Relaxed surfaces of TbGeSe3 (R-3)

Miller indices refer to the conventional cell with roughly a = 6.8 Å, c = 20.3 Å. A slab's termination, or an adsorbate's site, needn't be the most stable one. Unless it was free, the lattice is the bulk crystal's, which may come from another functional.

A (0001) slab (4 Ge, 12 Se and 4 Tb atoms), relaxed in r2SCAN+D4:
20
Lattice="6.8663 0 0 -3.4331 5.9464 0 0 0 25.7604" pbc="T T F"
Se 2.289 0.003 7.685
Se 5.719 1.981 7.685
Se 2.291 3.963 7.685
Ge 0 0 8.301
Tb 3.433 1.982 9.476
Tb 0 3.964 9.465
Ge 0 0 10.665
Se 1.146 1.989 11.263
Se -2.283 3.96 11.263
Se 1.138 5.944 11.263
Se 2.283 0.004 14.498
Se 5.721 1.975 14.498
Se 2.295 3.967 14.498
Ge 0 3.964 15.095
Tb 0 0 16.295
Tb 3.433 1.982 16.284
Ge 0 3.964 17.46
Se 4.575 0.002 18.076
Se 1.147 1.984 18.076
Se 4.578 3.961 18.076
